Relaxed surfaces of ScTiCN (R3m)

Miller indices refer to the conventional cell with roughly a = 3.1 Å, c = 15.3 Å. A slab's termination, or an adsorbate's site, needn't be the most stable one. Unless it was free, the lattice is the bulk crystal's, which may come from another functional.

A (10-14) slab (7 C, 7 N, 7 Sc and 7 Ti atoms), relaxed in r2SCAN with the first 12 atoms held:
28
Lattice="3.1155 0 0 0 6.276 0 0 0 28.2614" pbc="T T F"
C 0 0.149 11.872
Ti 1.558 1.61 11.948
N 0 3.149 11.968
Sc 1.558 4.744 11.95
C 1.558 1.696 14.083
Sc 0 0.014 14.161
Ti 0 3.156 14.158
N 1.558 4.696 14.179
C 0 3.242 16.293
Sc 1.558 1.561 16.372
Ti 1.558 4.703 16.369
N 0 6.242 16.39
Sc 1.558 1.64 7.512
C 0 3.354 7.467
N 0 0.068 7.588
Ti 1.558 4.813 7.639
Ti 0 0.081 9.736
N 1.558 1.595 9.733
Sc 0 3.183 9.74
C 1.558 4.874 9.669
C 1.558 4.791 18.531
N 1.558 1.514 18.623
Sc 0 3.141 18.558
Ti 0 6.215 18.57
Ti 1.558 1.532 20.595
C 0 0.098 20.716
N 0 3.054 20.761
Sc 1.558 4.659 20.799
